Relaxed surfaces of Mo6Si7Co5 (Ama2)

Miller indices refer to the conventional cell with roughly a = 7.7 Å, b = 8.0 Å, c = 14.3 Å. A slab's termination, or an adsorbate's site, needn't be the most stable one. Unless it was free, the lattice is the bulk crystal's, which may come from another functional.

A (011) slab (20 Co, 24 Mo and 28 Si atoms), relaxed in r2SCAN with the first 28 atoms held:
72
Lattice="7.7173 0 0 0 8.0685 0 0 0 28.4723" pbc="T T F"
Si 1.929 7.357 11.685
Co 1.929 3.352 11.753
Si 5.788 4.83 11.825
Co 5.788 0.747 11.95
Co 1.929 1.294 12.893
Mo 4.334 2.73 12.966
Mo 7.242 2.73 12.966
Mo 0.507 5.34 12.993
Mo 3.352 5.34 12.993
Co 5.788 6.703 13.044
Si 0 8.052 13.022
Si 3.859 8.052 13.022
Si 1.929 3.214 13.991
Si 5.788 4.82 14.166
Co 1.929 7.362 14.182
Si 5.788 0.798 14.29
Mo 0.483 1.37 15.301
Mo 3.376 1.37 15.301
Co 5.788 2.881 15.349
Si 1.929 5.453 15.258
Si 0 3.986 15.378
Si 3.859 3.986 15.378
Mo 4.365 6.728 15.39
Mo 7.211 6.728 15.39
Co 1.929 3.462 16.352
Si 1.929 7.489 16.413
Co 5.788 0.78 16.517
Si 5.788 4.806 16.738
Si 5.788 4.647 7.41
Si 1.929 3.681 7.544
Si 0.004 0.059 8.288
Si 3.854 0.059 8.288
Co 5.788 6.857 8.321
Mo 4.259 2.747 8.428
Mo 7.317 2.747 8.428
Mo 0.412 5.453 8.47
Mo 3.446 5.453 8.47
Si 1.929 1.608 8.668
Co 1.929 7.49 9.315
Si 5.788 0.76 9.622
Co 5.788 4.836 9.599
Si 0.133 4.023 10.563
Si 3.726 4.023 10.563
Co 1.929 5.458 10.599
Mo 0.428 1.402 10.745
Mo 3.43 1.402 10.745
Co 5.788 2.754 10.705
Mo 4.332 6.777 10.673
Mo 7.245 6.777 10.673
Si 3.865 0.076 17.637
Si 7.711 0.076 17.637
Co 1.929 1.413 17.609
Mo 4.337 2.759 17.69
Mo 7.239 2.759 17.69
Mo 0.483 5.459 17.664
Mo 3.376 5.459 17.664
Co 5.788 6.805 17.734
Si 1.929 3.419 18.67
Co 1.929 7.376 18.705
Si 5.788 0.824 18.832
Co 5.788 4.827 19.001
Mo 0.485 1.388 19.908
Mo 3.374 1.388 19.908
Mo 4.308 6.839 19.893
Mo 7.268 6.839 19.893
Co 5.788 2.629 20.076
Si 3.933 4.092 20.052
Si 7.643 4.092 20.052
Co 1.929 5.353 20.059
Co 1.929 3.084 20.925
Si 1.929 7.507 20.917
Si 5.788 0.541 21.15

A (100) slab (20 Co, 24 Mo and 28 Si atoms), relaxed in r2SCAN with the first 24 atoms held:
72
Lattice="8.0685 0 0 4.0118 7.0004 0 0 0 28.5919" pbc="T T F"
Mo 2.659 0.005 12.603
Mo 6.785 2.332 12.571
Mo 2.687 4.639 12.595
Si 4.073 2.36 13.078
Si 8.139 4.716 13.078
Si 12.056 6.987 13.078
Mo 5.361 0.024 13.561
Mo 1.326 2.304 13.553
Mo 5.397 4.728 13.585
Co 1.297 0.069 15.007
Si 7.295 1.163 15.007
Co 3.31 1.288 15.007
Co 5.422 2.382 15.007
Si 7.305 3.504 15.007
Si 3.258 3.629 15.007
Co 9.244 4.687 15.007
Co 11.345 5.855 15.007
Si 7.319 6.076 15.007
Mo 5.397 4.728 16.43
Mo 5.361 0.024 16.454
Mo 1.326 2.304 16.462
Si 4.073 2.36 16.937
Si 8.139 4.716 16.937
Si 12.056 6.987 16.937
Si 7.297 1.074 7.118
Si 7.336 3.487 7.228
Si 3.296 3.565 7.215
Si 7.351 6.032 7.205
Co 5.412 2.386 7.417
Co 9.243 4.681 7.378
Co 1.285 0.032 7.479
Co 3.352 1.256 7.507
Co 11.332 5.823 7.52
Mo 5.355 0.049 8.648
Mo 5.393 4.729 8.63
Mo 1.351 2.325 8.71
Si 8.088 4.731 9.203
Si 7.989 0.099 9.259
Si 4.062 2.443 9.275
Mo 6.801 2.35 9.734
Mo 2.677 4.637 9.71
Mo 6.66 6.977 9.717
Si 4.761 1.018 11.131
Si 8.904 3.338 11.125
Si 6.668 4.61 11.142
Co 8.66 5.693 11.143
Si 4.625 5.761 11.121
Co 0.707 1.103 11.161
Co 2.756 2.236 11.155
Co 4.768 3.536 11.155
Co 10.71 6.941 11.158
Mo 2.688 4.642 17.431
Mo 6.671 6.995 17.421
Mo 6.79 2.351 17.456
Si 4.759 1.049 18.839
Co 2.749 2.233 18.832
Co 4.77 3.495 18.841
Co 0.703 1.091 18.866
Si 8.874 3.349 18.865
Si 6.697 4.605 18.894
Co 8.68 5.667 18.89
Si 4.618 5.77 18.89
Co 10.727 6.933 18.852
Mo 6.745 2.291 20.309
Mo 2.675 4.61 20.283
Mo 6.696 6.959 20.287
Si 8.01 0.052 20.93
Si 4.052 2.402 20.878
Mo 5.344 0.035 21.048
Mo 1.389 2.306 21.07
Si 8.138 4.681 21.056
Mo 5.407 4.785 21.058

A (010) slab (30 Co, 36 Mo and 42 Si atoms), relaxed in r2SCAN:
108
Lattice="7.7173 0 0 0 13.9621 0 0 0 27.9921" pbc="T T F"
Si 5.788 2.252 7.423
Si 5.788 11.773 7.416
Mo 4.491 0.027 7.536
Mo 7.085 0.027 7.536
Si 1.929 13.907 8.272
Mo 0.43 2.196 8.738
Mo 3.429 2.196 8.738
Mo 0.367 11.726 8.777
Mo 3.492 11.726 8.777
Co 5.788 3.65 9.258
Si 5.788 5.988 9.306
Co 5.788 10.431 9.291
Co 5.788 1.242 9.447
Co 5.788 8.175 9.393
Co 5.788 12.82 9.451
Si 0.077 9.227 9.911
Si 3.782 9.227 9.911
Si 0.055 0.02 10.005
Si 3.804 0.02 10.005
Si 3.881 4.564 9.956
Si 7.695 4.564 9.956
Co 1.929 3.641 10.428
Co 1.929 10.421 10.383
Si 1.929 5.873 10.524
Co 1.929 12.784 10.547
Co 1.929 1.211 10.599
Co 1.929 8.053 10.653
Mo 4.318 2.347 11.335
Mo 7.258 2.347 11.335
Mo 4.36 6.923 11.313
Mo 7.216 6.923 11.313
Mo 4.319 11.636 11.297
Mo 7.257 11.636 11.297
Si 5.788 0.098 11.387
Si 5.788 9.324 11.427
Si 5.788 4.592 11.521
Si 1.929 11.496 12.369
Si 1.929 2.386 12.468
Si 1.929 7.03 12.589
Mo 0.468 9.297 12.631
Mo 3.391 9.297 12.631
Mo 0.508 13.896 12.621
Mo 3.35 13.896 12.621
Mo 0.477 4.681 12.662
Mo 3.382 4.681 12.662
Co 5.788 1.093 13.359
Co 5.788 5.823 13.396
Co 5.788 8.173 13.353
Co 5.788 10.573 13.42
Si 5.788 12.85 13.387
Co 5.788 3.477 13.453
Si 0 2.273 13.996
Si 3.859 2.273 13.996
Si 0 6.993 13.996
Si 3.859 6.993 13.996
Si 0 11.527 13.996
Si 3.859 11.527 13.996
Co 1.929 3.477 14.539
Co 1.929 1.093 14.633
Co 1.929 5.823 14.596
Co 1.929 8.173 14.639
Co 1.929 10.573 14.572
Si 1.929 12.85 14.605
Mo 4.335 4.681 15.33
Mo 7.241 4.681 15.33
Si 5.788 7.03 15.403
Mo 4.327 9.297 15.361
Mo 7.249 9.297 15.361
Mo 4.367 13.896 15.372
Mo 7.209 13.896 15.372
Si 5.788 2.386 15.524
Si 5.788 11.496 15.623
Si 1.929 4.592 16.471
Si 1.929 0.098 16.605
Si 1.929 9.324 16.565
Mo 0.459 2.347 16.657
Mo 3.4 2.347 16.657
Mo 0.501 6.923 16.679
Mo 3.357 6.923 16.679
Mo 0.461 11.636 16.695
Mo 3.398 11.636 16.695
Co 5.788 8.053 17.339
Co 5.788 1.211 17.393
Co 5.788 12.784 17.446
Si 5.788 5.873 17.468
Co 5.788 3.641 17.564
Co 5.788 10.421 17.609
Si 3.914 0.02 17.988
Si 7.662 0.02 17.988
Si 0.023 4.564 18.036
Si 3.836 4.564 18.036
Si 3.935 9.227 18.081
Si 7.641 9.227 18.081
Co 1.929 1.242 18.545
Co 1.929 12.82 18.542
Co 1.929 8.175 18.599
Co 1.929 3.65 18.734
Si 1.929 5.988 18.686
Co 1.929 10.431 18.702
Mo 4.225 11.726 19.215
Mo 7.351 11.726 19.215
Mo 4.289 2.196 19.254
Mo 7.287 2.196 19.254
Si 5.788 13.907 19.72
Mo 0.632 0.027 20.456
Mo 3.227 0.027 20.456
Si 1.929 2.252 20.569
Si 1.929 11.773 20.577

A (001) slab (20 Co, 24 Mo and 28 Si atoms), relaxed in r2SCAN with the first 28 atoms held:
72
Lattice="7.7173 0 0 0 8.0908 0 0 0 28.4818" pbc="T T F"
Co 1.929 0.622 11.904
Co 5.788 7.468 11.904
Co 5.788 3.388 12.019
Co 1.929 4.703 12.019
Si 5.788 1.394 13.029
Si 1.929 6.697 13.029
Si 0 0 13.087
Si 3.859 0 13.087
Mo 0.507 2.661 13.173
Mo 3.352 2.661 13.173
Mo 4.365 5.43 13.173
Mo 7.211 5.43 13.173
Si 5.788 3.415 14.211
Si 1.929 4.676 14.211
Co 1.929 0.591 14.271
Co 5.788 7.5 14.271
Mo 4.334 1.329 15.417
Mo 7.242 1.329 15.417
Mo 0.475 6.762 15.417
Mo 3.384 6.762 15.417
Si 1.929 2.458 15.512
Si 0 4.045 15.54
Si 3.859 4.045 15.54
Si 5.788 5.633 15.512
Co 5.788 3.466 16.482
Co 1.929 4.625 16.482
Co 1.929 0.545 16.624
Co 5.788 7.546 16.624
Co 5.788 3.684 7.391
Co 1.929 4.407 7.391
Si 5.788 1.55 8.443
Si 1.929 6.541 8.443
Si 0 0 8.528
Si 3.859 0 8.528
Mo 0.477 2.766 8.604
Mo 3.382 2.766 8.604
Mo 4.336 5.325 8.604
Mo 7.24 5.325 8.604
Co 1.929 0.609 9.453
Co 5.788 7.482 9.453
Co 5.788 3.446 9.653
Co 1.929 4.644 9.653
Mo 4.353 1.368 10.793
Mo 7.223 1.368 10.793
Si 1.929 2.545 10.813
Si 5.788 5.546 10.813
Mo 0.494 6.723 10.793
Mo 3.364 6.723 10.793
Si 0 4.045 10.89
Si 3.859 4.045 10.89
Si 0 0 17.777
Si 3.859 0 17.777
Si 5.788 1.539 17.802
Mo 0.485 2.664 17.764
Mo 3.374 2.664 17.764
Mo 4.343 5.426 17.764
Mo 7.233 5.426 17.764
Si 1.929 6.552 17.802
Co 1.929 0.587 18.92
Co 5.788 7.504 18.92
Co 5.788 3.464 19.022
Co 1.929 4.627 19.022
Mo 4.249 1.379 20.03
Mo 7.327 1.379 20.03
Si 1.929 2.55 20.019
Si 5.788 5.541 20.019
Mo 0.39 6.712 20.03
Mo 3.468 6.712 20.03
Si 0 4.045 20.076
Si 3.859 4.045 20.076
Si 1.929 0.402 21.182
Si 5.788 7.689 21.182
